Relaxed point defects in Ca4HfTiO8 (Pnnm)

Each is one defect in a periodic cell, named by the atoms that it adds and removes. Nearby atoms may have rearranged, and its site needn't be the most stable one. Unless it was free, the lattice is the bulk crystal's, which may come from another functional.

One O vacancy (Ca32Hf8O63Ti8, charge +2), loosely relaxed in r2SCAN:
111
Lattice="0 9.6908 -6.4074 0 -9.6908 -6.4074 -11.3639 0 -6.4074" pbc="T T T"
O -10.572 -1.666 -16.083
O -9.315 2.923 -16.067
Ti -5.673 0.021 -15.992
O -6.964 -0.425 -14.456
O -4.432 0.439 -14.477
O -10.182 0.452 -14.457
Ca -10.949 -6.632 -14.409
O -9.785 -4.428 -14.381
Ca -8.912 -1.727 -14.449
Ca -8.114 1.738 -14.44
Ca -10.955 3.064 -14.411
O -9.793 5.256 -14.38
O -9.261 -6.678 -12.795
Ti -8.522 -4.849 -12.842
O -7.806 -3.071 -12.819
O -10.591 -1.865 -12.833
O -4.922 -1.885 -12.809
Hf -11.333 0.02 -12.761
Hf -5.689 -0.003 -12.802
O -6.445 1.883 -12.824
O -9.258 3.026 -12.812
Ti -8.494 4.8 -12.828
O -10.53 7.908 -12.776
O -7.271 -5.332 -11.254
O -9.794 -4.385 -11.256
O -4.076 -4.372 -11.254
O -7.26 4.36 -11.264
O -4.097 5.274 -11.261
Ca -7.962 -7.764 -11.219
Ca -10.988 -6.466 -11.247
Ca -5.223 -6.549 -11.232
Ca -6.083 -3.11 -11.225
Ca -8.909 -1.785 -11.203
Ca -3.252 -1.749 -11.199
O -6.952 -0.44 -11.174
O -1.163 -0.433 -11.166
O -10.087 0.439 -11.161
O -4.399 0.441 -11.177
Ca -8.09 1.758 -11.201
Ca -2.424 1.757 -11.2
Ca -5.257 3.072 -11.229
Ca -10.973 3.151 -11.231
O -9.767 5.317 -11.246
Ca -6.047 6.525 -11.23
Ca -8.839 7.783 -11.222
Ti -11.321 0.026 -9.706
O -6.373 -7.861 -9.598
O -3.593 -6.698 -9.618
Hf -8.542 -4.852 -9.611
Hf -2.81 -4.825 -9.61
O -7.759 -2.989 -9.612
O -2.024 -2.935 -9.595
O -10.642 -1.776 -9.593
O -4.965 -1.805 -9.619
Ti -5.669 0.004 -9.598
O -0.68 1.743 -9.641
O -6.393 1.8 -9.61
O -9.299 2.944 -9.619
O -3.59 2.966 -9.61
Hf -8.512 4.813 -9.615
Hf -2.835 4.853 -9.611
O -7.727 6.687 -9.602
O -4.997 7.897 -9.634
Ti -0.233 -0.084 -9.406
O -6.958 -0.432 -8.054
Ca -2.47 -7.901 -8.038
Ca -5.278 -6.573 -7.994
O -7.275 -5.321 -7.975
O -1.558 -5.296 -7.966
O -4.084 -4.378 -7.967
Ca -0.382 -3.162 -7.971
Ca -6.091 -3.113 -8.006
Ca -3.305 -1.803 -8.003
Ca -8.909 -1.727 -8.024
O -1.348 -0.463 -7.993
O -4.417 0.426 -8.047
O -10.162 0.453 -8.049
Ca -8.109 1.734 -8.028
Ca -2.475 1.794 -7.997
Ca -5.277 3.119 -8.005
O -7.267 4.382 -7.956
O -1.562 4.398 -7.975
O -4.086 5.315 -7.967
Ca -0.383 6.53 -8.007
Ca -6.089 6.581 -7.991
Ca -3.299 7.889 -8.037
O -0.711 -7.852 -6.369
O -3.544 -6.642 -6.413
Ti -2.845 -4.834 -6.405
O -7.772 -3.093 -6.43
O -2.105 -3.045 -6.407
O -4.942 -1.886 -6.388
Hf -5.709 -0.003 -6.396
O -6.4 1.911 -6.434
O -0.78 1.872 -6.398
O -3.544 3.082 -6.402
Ti -2.819 4.871 -6.4
O -2.072 6.677 -6.416
O -1.576 -5.274 -4.847
Ca -0.412 -3.068 -4.813
Ca -3.258 -1.732 -4.788
O -7.058 -0.356 -4.795
O -1.244 -0.448 -4.757
O -4.435 0.434 -4.758
Ca -2.448 1.734 -4.789
O -1.557 4.442 -4.85
Ca -0.38 6.634 -4.816
O -2.061 -2.963 -3.204
O -0.73 1.786 -3.213
O -1.393 -0.454 -1.679
Hf -0.199 -0.081 -0.213

One Ca vacancy (Ca31Hf8O64Ti8, charge -2), loosely relaxed in r2SCAN:
111
Lattice="0 9.6908 -6.4074 0 -9.6908 -6.4074 -11.3639 0 -6.4074" pbc="T T T"
O -10.056 0.34 -17.573
Ti -11.295 0.011 -16.158
O -10.65 -1.837 -16.011
O -9.207 2.962 -15.953
O -6.942 -0.453 -14.464
Ca -10.973 3.108 -14.538
O -9.776 -4.349 -14.368
Ca -8.935 -1.777 -14.425
O -10.066 0.393 -14.436
O -4.396 0.426 -14.436
Ca -8.122 1.718 -14.43
O -9.81 5.303 -14.406
Ca -10.969 -6.541 -14.248
O -9.135 -6.577 -12.895
Hf -5.659 0.004 -12.863
O -7.745 -3.028 -12.83
O -10.599 -1.895 -12.787
O -4.896 -1.876 -12.804
O -6.449 1.879 -12.819
O -9.257 3.045 -12.832
Ti -8.529 4.834 -12.753
O -7.804 6.644 -12.808
O -10.603 7.779 -12.824
Ti -8.582 -4.809 -12.693
O -4.101 -4.424 -11.267
O -9.684 -4.263 -11.264
O -7.275 4.378 -11.281
O -9.785 5.282 -11.28
Ca -8.271 -7.838 -11.225
Ca -5.294 -6.622 -11.23
O -7.253 -5.29 -11.247
Ca -6.067 -3.12 -11.228
Ca -8.916 -1.777 -11.197
Ca -3.22 -1.688 -11.203
O -6.942 -0.429 -11.172
O -1.221 -0.441 -11.171
O -4.422 0.467 -11.16
Ca -8.118 1.768 -11.203
Ca -2.183 1.964 -11.2
Ca -10.952 3.093 -11.226
Ca -5.238 3.059 -11.223
O -4.144 5.27 -11.241
Ca -6.088 6.572 -11.229
Ca -8.936 7.914 -11.209
O -10.096 0.441 -11.145
Ti -11.357 0 -9.699
Ti -5.669 0.004 -9.688
O -6.408 -7.906 -9.62
O -3.607 -6.731 -9.62
Hf -8.532 -4.858 -9.556
Hf -2.877 -4.833 -9.559
O -7.725 -2.961 -9.605
O -2.084 -2.959 -9.633
O -10.642 -1.81 -9.628
O -4.951 -1.787 -9.632
O -6.403 1.795 -9.62
O -9.313 2.974 -9.597
O -3.585 2.958 -9.596
Hf -2.881 4.862 -9.555
O -7.761 6.734 -9.632
O -4.949 7.892 -9.628
O -0.737 1.67 -9.501
Hf -8.505 4.835 -9.54
O -7.16 4.426 -8.097
Ca -2.45 -7.988 -8.037
Ca -5.29 -6.568 -8.004
O -7.238 -5.261 -7.963
O -1.585 -5.252 -7.971
O -4.164 -4.383 -8.048
Ca -6.105 -3.092 -7.997
Ca -0.435 -3.06 -7.992
Ca -8.934 -1.758 -8.03
Ca -3.273 -1.777 -8.014
O -6.968 -0.453 -8.034
O -10.051 0.42 -8.019
O -4.428 0.428 -8.039
Ca -8.116 1.737 -8.041
Ca -2.456 1.675 -8.008
Ca -5.279 3.106 -7.996
O -1.584 4.426 -7.965
O -4.127 5.302 -7.993
Ca -6.085 6.583 -8.012
Ca -0.415 6.604 -8.004
Ca -3.252 7.937 -8.028
O -1.328 -0.526 -7.919
O -0.803 -7.882 -6.507
Hf -11.358 -0.003 -6.489
Hf -5.706 -0.001 -6.452
Hf -0.008 -0.011 -6.483
O -3.572 -6.635 -6.429
O -2.137 -3.056 -6.383
O -4.922 -1.884 -6.394
O -6.463 1.876 -6.406
O -0.755 1.882 -6.416
O -3.562 3.041 -6.407
O -2.127 6.646 -6.397
Ti -2.798 -4.87 -6.315
Ti -2.801 4.827 -6.342
O -1.658 -5.295 -4.875
O -1.577 4.398 -4.869
Ca -0.382 -3.191 -4.819
Ca -3.236 -1.723 -4.798
O -4.424 0.452 -4.776
Ca -2.421 1.754 -4.793
Ca -0.401 6.584 -4.822
O -6.942 -0.464 -4.749
O -1.259 -0.42 -4.733
Ti -5.734 -0.013 -3.277
O -2.069 -2.969 -3.227
O -0.71 1.793 -3.19
O -1.262 -0.506 -1.641

One Hf vacancy (Ca32Hf7O64Ti8, charge -4), loosely relaxed in r2SCAN:
111
Lattice="0 9.6908 -6.4074 0 -9.6908 -6.4074 -11.3639 0 -6.4074" pbc="T T T"
O -9.96 0.482 -17.236
Ti -11.362 -0.001 -16.133
O -10.633 -1.845 -15.981
O -9.267 2.993 -16.007
O -6.944 -0.436 -14.465
Ca -10.951 -6.755 -14.373
Ca -8.947 -1.683 -14.439
O -4.43 0.426 -14.449
Ca -8.138 1.749 -14.428
Ca -10.949 3.084 -14.411
O -9.802 5.267 -14.376
O -9.787 -4.426 -14.33
O -10.041 0.457 -14.349
O -9.186 -6.66 -12.815
Ti -8.627 -4.808 -12.82
O -7.801 -3.044 -12.818
O -10.593 -1.919 -12.818
O -4.942 -1.893 -12.818
Hf -11.361 -0.001 -12.816
Hf -5.687 -0.003 -12.815
O -6.453 1.878 -12.816
O -3.592 3.048 -12.815
O -9.218 3.094 -12.816
Ti -8.674 4.952 -12.822
O -10.489 7.628 -12.818
Ca -10.95 -6.755 -11.259
O -9.785 -4.426 -11.301
O -10.039 0.457 -11.286
O -9.801 5.266 -11.258
Ca -8.098 -7.93 -11.186
Ca -5.252 -6.578 -11.223
O -7.222 -5.276 -11.209
O -4.137 -4.416 -11.21
Ca -6.107 -3.113 -11.225
Ca -3.261 -1.764 -11.188
Ca -8.947 -1.684 -11.198
O -6.943 -0.437 -11.168
O -4.429 0.426 -11.185
Ca -2.357 1.63 -11.226
Ca -8.139 1.751 -11.204
Ca -10.949 3.085 -11.219
Ca -5.258 3.106 -11.226
O -7.22 4.426 -11.19
O -4.137 5.262 -11.191
Ca -6.101 6.582 -11.228
Ca -9.002 8.057 -11.229
O -1.398 -0.485 -10.83
O -10.635 -1.844 -9.654
O -6.389 -7.895 -9.608
O -3.584 -6.762 -9.608
Hf -8.474 -4.843 -9.609
Hf -2.886 -4.847 -9.608
O -2.091 -2.994 -9.601
O -7.776 -2.928 -9.61
O -4.97 -1.797 -9.609
Ti -5.679 -0.001 -9.611
O -6.39 1.795 -9.615
O -0.726 1.843 -9.571
O -3.584 2.928 -9.614
O -9.269 2.993 -9.623
Hf -8.474 4.847 -9.622
Hf -2.885 4.842 -9.621
O -7.776 6.761 -9.616
O -4.971 7.893 -9.616
O -9.963 0.482 -8.396
O -4.416 0.434 -8.058
Ca -2.358 -8.06 -7.997
Ca -5.259 -6.583 -7.996
O -7.226 -5.263 -8.029
O -1.558 -5.269 -7.968
O -4.135 -4.43 -8.031
Ca -6.101 -3.109 -7.999
Ca -0.411 -3.087 -8.007
Ca -3.221 -1.752 -8.021
Ca -9.002 -1.632 -7.998
O -6.929 -0.428 -8.04
Ca -2.413 1.682 -8.028
Ca -8.1 1.761 -8.037
Ca -5.253 3.112 -7.999
O -7.227 4.415 -8.011
O -4.135 5.273 -8.014
Ca -6.108 6.576 -8.002
Ca -0.41 6.751 -7.966
Ca -3.262 7.927 -8.039
O -1.317 -0.459 -7.942
O -1.574 4.423 -7.923
O -0.871 -7.631 -6.408
Ti -2.684 -4.955 -6.411
O -7.767 -3.05 -6.41
O -2.141 -3.096 -6.409
O -4.906 -1.881 -6.409
Hf -5.673 0 -6.407
O -6.417 1.89 -6.407
O -0.767 1.916 -6.408
O -3.559 3.043 -6.408
Ti -2.733 4.806 -6.411
O -2.174 6.659 -6.41
O -1.32 -0.458 -4.878
O -1.575 4.423 -4.895
Ca -0.409 6.751 -4.853
O -1.558 -5.269 -4.85
Ca -0.41 -3.088 -4.814
Ca -3.221 -1.753 -4.796
O -6.931 -0.428 -4.777
O -4.416 0.434 -4.759
Ca -2.413 1.683 -4.787
O -2.091 -2.995 -3.217
Ti -5.679 0 -3.204
O -0.727 1.842 -3.245
Ti 0.001 -0.003 -3.091
O -1.4 -0.485 -1.988

One Ti vacancy (Ca32Hf8O64Ti7, charge -4), loosely relaxed in r2SCAN:
111
Lattice="0 9.6908 -6.4074 0 -9.6908 -6.4074 -11.3639 0 -6.4074" pbc="T T T"
Hf -11.357 0 -19.19
O -9.824 0.452 -18.014
O -10.406 -2.321 -16.021
O -9.258 2.944 -16.018
O -6.889 -0.443 -14.495
Ca -10.96 -6.587 -14.396
Ca -8.964 -1.657 -14.44
O -4.386 0.442 -14.427
Ca -8.087 1.771 -14.422
Ca -10.955 3.04 -14.423
O -9.786 5.273 -14.391
O -9.807 -4.451 -14.284
O -9.827 0.454 -14.023
O -9.198 -6.62 -12.821
Ti -8.54 -4.836 -12.845
O -7.795 -3.022 -12.822
O -10.619 -1.918 -12.791
O -4.923 -1.885 -12.824
Hf -5.682 0 -12.816
O -6.442 1.885 -12.808
O -3.57 3.022 -12.811
O -9.199 3.071 -12.81
Ti -8.54 4.856 -12.788
O -10.623 7.767 -12.845
O -1.537 -0.452 -11.61
O -9.804 5.241 -11.348
Ca -8.089 -7.92 -11.209
Ca -10.955 -6.651 -11.21
Ca -5.253 -6.585 -11.229
O -7.226 -5.278 -11.23
O -9.787 -4.418 -11.241
O -4.139 -4.412 -11.229
Ca -6.112 -3.105 -11.231
Ca -3.278 -1.769 -11.21
Ca -8.952 -1.724 -11.21
O -6.979 -0.441 -11.206
Ca -8.168 1.727 -11.211
Ca -2.403 1.658 -11.19
Ca -10.96 3.109 -11.23
Ca -5.292 3.11 -11.221
O -7.273 4.45 -11.233
O -4.092 5.242 -11.233
Ca -6.071 6.583 -11.223
Ca -8.965 8.035 -11.197
O -10.106 0.439 -11.087
O -4.476 0.443 -11.138
O -6.349 -7.892 -9.611
O -3.596 -6.735 -9.612
Hf -8.519 -4.851 -9.613
Hf -2.846 -4.838 -9.613
O -7.768 -2.955 -9.613
O -2.106 -2.944 -9.614
O -10.636 -1.848 -9.613
O -5.016 -1.798 -9.613
Ti -5.692 0.014 -9.613
O -6.469 1.79 -9.613
O -0.959 2.32 -9.612
O -3.704 2.946 -9.61
O -9.289 3.038 -9.611
Hf -2.74 4.712 -9.614
Hf -8.625 4.98 -9.611
O -7.661 6.746 -9.614
O -4.896 7.901 -9.613
Ti -5.673 9.678 -9.613
O -10.102 0.44 -8.144
O -4.477 0.444 -8.088
Ca -2.413 -7.966 -8.014
Ca -5.252 -6.586 -7.994
O -7.225 -5.278 -7.996
O -1.578 -5.272 -7.984
O -4.139 -4.412 -7.995
Ca -6.112 -3.105 -7.997
Ca -0.41 -3.038 -8.014
Ca -3.274 -1.77 -8.016
Ca -8.952 -1.722 -8.015
O -6.978 -0.441 -8.02
Ca -8.167 1.728 -8.011
Ca -2.401 1.656 -8.028
Ca -5.294 3.108 -8.002
O -7.272 4.45 -7.991
O -4.092 5.241 -7.992
Ca -6.072 6.582 -8.004
Ca -0.405 6.582 -7.995
Ca -3.197 7.964 -8.014
O -1.561 4.45 -7.877
O -1.542 -0.45 -7.618
O -0.745 -7.774 -6.433
Ti -2.825 -4.855 -6.38
O -2.167 -3.071 -6.404
O -7.794 -3.022 -6.406
O -4.923 -1.885 -6.404
Hf -5.683 0.001 -6.409
Hf -0.007 -0.003 -6.443
O -6.442 1.886 -6.413
O -0.741 1.922 -6.38
O -3.571 3.022 -6.411
Ti -2.825 4.835 -6.438
O -2.167 6.62 -6.415
O -1.558 -5.24 -4.941
Ca -0.405 -3.103 -4.829
Ca -3.197 -1.726 -4.807
O -4.387 0.442 -4.797
Ca -2.412 1.723 -4.803
O -1.579 4.419 -4.834
Ca -0.41 6.651 -4.803
O -6.888 -0.443 -4.729
O -1.262 -0.438 -4.672
O -2.077 -3.037 -3.206
Ti -0.001 0 -3.205
O -0.729 1.848 -3.204
O -1.26 -0.438 -1.731

One interstitial O atom (Ca32Hf8O65Ti8, charge -2), loosely relaxed in r2SCAN:
113
Lattice="0 9.6908 -6.4074 0 -9.6908 -6.4074 -11.3639 0 -6.4074" pbc="T T T"
O -10.113 0.421 -17.545
O -10.638 -1.804 -15.986
O -9.305 2.96 -15.99
Ti -5.735 -0.024 -15.899
O -6.951 -0.445 -14.456
Ca -11.019 -6.483 -14.427
Ca -8.939 -1.759 -14.385
O -4.444 0.439 -14.437
Ca -8.121 1.765 -14.392
Ca -10.977 3.103 -14.364
O -10.027 0.426 -14.347
O -9.768 5.295 -14.348
O -9.684 -4.333 -14.24
Hf -11.356 -0.017 -12.884
O -9.254 -6.63 -12.783
Ti -8.541 -4.828 -12.769
O -7.76 -3.04 -12.764
O -10.613 -1.911 -12.783
O -4.935 -1.888 -12.799
O -6.476 1.871 -12.787
O -9.251 3.068 -12.774
Ti -8.533 4.863 -12.766
O -10.612 7.785 -12.783
Hf -5.668 0.008 -12.71
O -3.665 3.008 -12.736
O -4.103 -4.419 -11.266
O -9.681 5.367 -11.327
Ca -8.125 -7.945 -11.17
Ca -10.98 -6.592 -11.203
Ca -5.25 -6.586 -11.18
O -7.226 -5.3 -11.19
O -9.764 -4.397 -11.23
Ca -6.076 -3.124 -11.192
Ca -8.947 -1.781 -11.17
Ca -3.262 -1.775 -11.18
O -6.975 -0.451 -11.156
O -4.389 0.424 -11.183
Ca -8.157 1.736 -11.176
Ca -2.452 1.771 -11.175
Ca -5.316 3.101 -11.173
O -7.258 4.41 -11.198
O -4.164 5.277 -11.19
Ca -6.094 6.581 -11.193
Ca -8.938 7.927 -11.189
O -1.268 -0.458 -11.118
O -10.112 0.395 -11.118
Ca -11.017 3.206 -11.146
Ti -0.049 -0.033 -9.716
O -6.404 -7.9 -9.59
O -3.536 -6.711 -9.583
Hf -2.446 -4.967 -9.58
Hf -8.491 -4.865 -9.569
O -0.347 -4.907 -9.588
O -7.756 -2.968 -9.585
O -2.18 -2.968 -9.59
O -10.672 -1.829 -9.581
O -4.986 -1.802 -9.59
O -6.443 1.768 -9.589
O -0.712 1.767 -9.578
O -3.635 2.937 -9.584
O -9.281 2.973 -9.585
Hf -2.826 4.817 -9.584
Hf -8.544 4.856 -9.567
O -7.766 6.738 -9.584
O -4.973 7.901 -9.591
Ti -5.74 -0.032 -9.489
Ca -2.448 -7.958 -7.955
Ca -5.251 -6.591 -7.992
O -7.218 -5.304 -7.983
Ca -0.391 -3.184 -8.011
Ca -6.074 -3.128 -7.978
Ca -8.951 -1.781 -8
Ca -3.253 -1.776 -7.997
O -6.959 -0.455 -8.04
O -1.286 -0.455 -8.021
O -10.053 0.395 -7.99
O -4.446 0.423 -8.036
Ca -8.156 1.754 -7.985
Ca -2.448 1.751 -7.999
Ca -5.315 3.095 -7.994
O -7.249 4.404 -7.98
O -1.558 4.384 -8.025
O -4.16 5.279 -7.977
Ca -0.441 6.549 -7.959
Ca -6.093 6.571 -7.975
Ca -3.257 7.93 -7.997
O -4.105 -4.416 -7.904
O -1.717 -5.448 -7.653
Hf -11.352 -0.013 -6.481
O -0.765 -7.838 -6.366
Ti -2.987 -4.824 -6.415
O -7.758 -3.036 -6.408
O -2.142 -3.05 -6.371
O -4.932 -1.886 -6.381
O -6.48 1.87 -6.377
O -0.763 1.852 -6.387
O -3.663 3.003 -6.441
Ti -2.984 4.861 -6.351
O -2.144 6.636 -6.384
Hf -5.668 0.009 -6.318
O -1.722 4.235 -5.099
Ca -0.437 -3.149 -4.802
Ca -3.257 -1.752 -4.767
O -4.385 0.441 -4.788
Ca -2.442 1.754 -4.812
Ca -0.387 6.507 -4.754
O -1.556 -5.311 -4.732
O -1.266 -0.458 -4.725
O -6.968 -0.44 -4.742
Ti -0.028 -0.026 -3.302
O -2.103 -2.957 -3.18
O -0.746 1.756 -3.168
O -1.305 -0.459 -1.579

One interstitial O atom (Ca32Hf8O65Ti8, charge -1, atomic moments summing to 0.9 μB), loosely relaxed in r2SCAN:
113
Lattice="0 9.6908 -6.4074 0 -9.6908 -6.4074 -11.3639 0 -6.4074" pbc="T T T"
O -10.113 0.423 -17.539
O -10.646 -1.812 -15.987
O -9.304 2.961 -15.99
Ti -5.726 -0.024 -15.893
O -6.948 -0.449 -14.455
Ca -10.986 -6.57 -14.403
Ca -8.936 -1.755 -14.396
O -10.039 0.426 -14.364
O -4.442 0.435 -14.442
Ca -8.123 1.76 -14.395
Ca -10.972 3.106 -14.368
O -9.728 -4.37 -14.28
O -9.772 5.29 -14.34
Hf -11.356 -0.015 -12.884
O -9.249 -6.639 -12.782
Ti -8.56 -4.829 -12.773
O -7.779 -3.047 -12.776
O -10.61 -1.908 -12.787
O -4.933 -1.894 -12.796
O -6.465 1.872 -12.791
O -3.625 3.029 -12.757
O -9.248 3.055 -12.776
Ti -8.553 4.862 -12.762
O -10.609 7.784 -12.78
Hf -5.673 0.001 -12.71
O -9.725 5.328 -11.291
Ca -8.126 -7.95 -11.169
Ca -10.975 -6.59 -11.2
Ca -5.259 -6.594 -11.183
O -7.235 -5.299 -11.199
O -9.77 -4.401 -11.238
O -4.089 -4.421 -11.245
Ca -6.084 -3.122 -11.195
Ca -8.94 -1.775 -11.172
Ca -3.265 -1.753 -11.177
O -6.978 -0.45 -11.162
O -4.387 0.43 -11.189
Ca -8.139 1.726 -11.177
Ca -2.45 1.77 -11.175
Ca -10.985 3.118 -11.168
Ca -5.304 3.092 -11.182
O -7.252 4.407 -11.205
O -4.144 5.285 -11.222
Ca -6.101 6.589 -11.196
Ca -8.935 7.93 -11.181
O -1.261 -0.459 -11.116
O -10.117 0.409 -11.12
Ti -0.037 -0.023 -9.707
O -6.405 -7.905 -9.59
O -3.556 -6.719 -9.582
O -0.486 -4.98 -9.588
Hf -8.492 -4.867 -9.57
Hf -2.593 -4.922 -9.582
O -7.758 -2.97 -9.585
O -2.172 -2.942 -9.588
O -10.663 -1.826 -9.582
O -4.987 -1.801 -9.59
O -6.432 1.772 -9.589
O -0.719 1.772 -9.577
O -9.282 2.962 -9.585
O -3.635 2.954 -9.583
Hf -8.51 4.839 -9.568
Hf -2.808 4.82 -9.585
O -7.768 6.731 -9.584
O -4.973 7.893 -9.59
Ti -5.731 -0.029 -9.484
Ca -2.448 -7.969 -7.962
Ca -5.26 -6.599 -7.987
O -7.226 -5.303 -7.977
Ca -6.079 -3.129 -7.977
Ca -0.411 -3.132 -7.993
Ca -8.945 -1.772 -8
Ca -3.259 -1.755 -7.997
O -6.955 -0.452 -8.038
O -1.286 -0.455 -8.016
O -10.058 0.411 -7.985
O -4.446 0.429 -8.036
Ca -8.138 1.746 -7.983
Ca -2.448 1.75 -7.998
Ca -5.304 3.086 -7.984
O -7.243 4.399 -7.974
O -1.563 4.392 -8.012
Ca -6.099 6.576 -7.974
Ca -0.433 6.558 -7.964
Ca -3.257 7.937 -7.999
O -4.086 -4.418 -7.925
O -4.14 5.286 -7.946
O -1.65 -5.392 -7.709
Hf -11.355 -0.014 -6.473
O -0.767 -7.836 -6.367
Ti -2.972 -4.811 -6.391
O -7.778 -3.045 -6.4
O -2.142 -3.048 -6.372
O -4.931 -1.892 -6.384
O -6.468 1.871 -6.373
O -0.766 1.855 -6.386
O -3.623 3.026 -6.418
Ti -2.971 4.877 -6.371
O -2.141 6.639 -6.383
Hf -5.673 0.002 -6.308
O -1.652 4.29 -5.047
Ca -0.431 -3.139 -4.8
Ca -3.259 -1.745 -4.765
O -4.383 0.437 -4.787
Ca -2.443 1.743 -4.802
Ca -0.409 6.555 -4.769
O -1.561 -5.303 -4.745
O -1.262 -0.465 -4.727
O -6.97 -0.447 -4.746
Ti -0.03 -0.032 -3.299
O -2.102 -2.957 -3.181
O -0.748 1.746 -3.168
O -1.301 -0.465 -1.577

One interstitial Ca atom (Ca33Hf8O64Ti8, charge +2), loosely relaxed in r2SCAN:
113
Lattice="0 9.6908 -6.4074 0 -9.6908 -6.4074 -11.3639 0 -6.4074" pbc="T T T"
O -10.093 0.474 -17.603
O -10.619 -1.796 -16.065
O -9.228 2.908 -15.947
O -10.113 0.388 -14.452
O -9.802 -4.421 -14.367
Ca -8.911 -1.8 -14.413
O -6.951 -0.485 -14.431
O -4.395 0.432 -14.423
Ca -8.121 1.674 -14.404
Ca -10.964 3.086 -14.35
O -9.789 5.25 -14.354
Ti -8.33 -4.939 -12.888
Hf -5.667 -0.025 -12.858
Ti -8.442 4.782 -12.868
O -9.327 -6.611 -12.802
O -7.801 -3.105 -12.798
O -10.614 -1.945 -12.808
O -4.916 -1.909 -12.802
O -6.452 1.85 -12.802
O -9.246 3.021 -12.801
O -3.589 3.059 -12.8
O -7.819 6.621 -12.801
O -10.604 7.812 -12.806
Hf -11.305 -0.014 -12.737
Hf -0.024 -0.027 -12.744
O -7.292 -5.332 -11.269
O -4.117 -4.442 -11.271
O -7.265 4.398 -11.257
Ca -8.062 -7.969 -11.186
Ca -5.267 -6.612 -11.21
Ca -6.079 -3.115 -11.207
Ca -8.918 -1.775 -11.187
Ca -3.246 -1.745 -11.2
O -1.287 -0.44 -11.177
O -10.043 0.382 -11.214
Ca -8.123 1.696 -11.202
Ca -2.449 1.769 -11.187
Ca -10.975 3.106 -11.249
Ca -5.323 3.051 -11.189
O -9.85 5.261 -11.192
O -4.156 5.288 -11.248
Ca -6.136 6.59 -11.208
Ca -8.923 7.944 -11.202
O -9.957 -4.434 -11.115
O -6.924 -0.49 -11.144
O -4.426 0.429 -11.147
Ca -10.845 -6.962 -11.035
Ti -5.683 -0.036 -9.688
Hf -8.598 4.854 -9.672
O -6.399 -7.927 -9.597
O -3.621 -6.742 -9.601
Hf -2.762 -4.907 -9.608
Hf -8.619 -4.843 -9.628
O -7.766 -3.006 -9.608
O -2.119 -2.977 -9.637
O -4.96 -1.827 -9.599
O -6.403 1.753 -9.588
O -9.229 2.921 -9.645
O -3.629 2.94 -9.596
O -7.761 6.696 -9.593
O -2.118 6.704 -9.563
O -4.959 7.87 -9.596
O -10.621 -1.803 -9.543
Ti -0.032 -0.052 -9.503
O -0.76 1.726 -9.53
Hf -2.779 4.778 -9.531
Ca -10.854 2.743 -8.163
O -1.44 -5.379 -8.128
Ca -0.457 -2.895 -8.125
O -1.238 -0.553 -8.063
O -10.137 0.465 -8.059
Ca -2.445 -7.922 -8.01
Ca -5.299 -6.639 -8
Ca -6.119 -3.106 -7.996
Ca -8.924 -1.761 -7.995
Ca -3.285 -1.781 -8.019
O -6.961 -0.477 -8.012
O -4.385 0.395 -8.006
Ca -8.07 1.682 -8.02
Ca -2.458 1.701 -7.987
Ca -5.251 3.057 -7.985
O -1.547 4.369 -7.979
Ca -0.396 6.515 -7.951
Ca -6.066 6.582 -8
Ca -3.248 7.936 -7.999
O -7.253 -5.294 -7.926
O -4.1 -4.413 -7.929
O -7.235 4.356 -7.941
O -4.114 5.243 -7.936
O -0.736 -7.77 -6.395
Ca -0.064 -5.016 -6.389
O -2.023 -3.194 -6.407
O -4.906 -1.931 -6.391
Hf -5.666 -0.035 -6.449
O -0.783 1.819 -6.393
O -6.445 1.852 -6.396
O -3.567 3.019 -6.39
Ti -2.925 4.852 -6.356
O -2.125 6.618 -6.404
Ti -3.107 -4.795 -6.329
O -1.588 4.378 -4.854
O -1.599 -5.377 -4.787
Ca -3.287 -1.768 -4.766
O -1.249 -0.549 -4.754
Ca -2.462 1.698 -4.799
Ca -0.415 6.549 -4.842
Ca -0.477 -2.864 -4.674
O -6.935 -0.466 -4.738
O -4.418 0.394 -4.743
O -0.749 1.715 -3.275
Ti -5.689 -0.032 -3.249
Ti -0.062 -0.068 -3.112
O -1.276 -0.439 -1.646
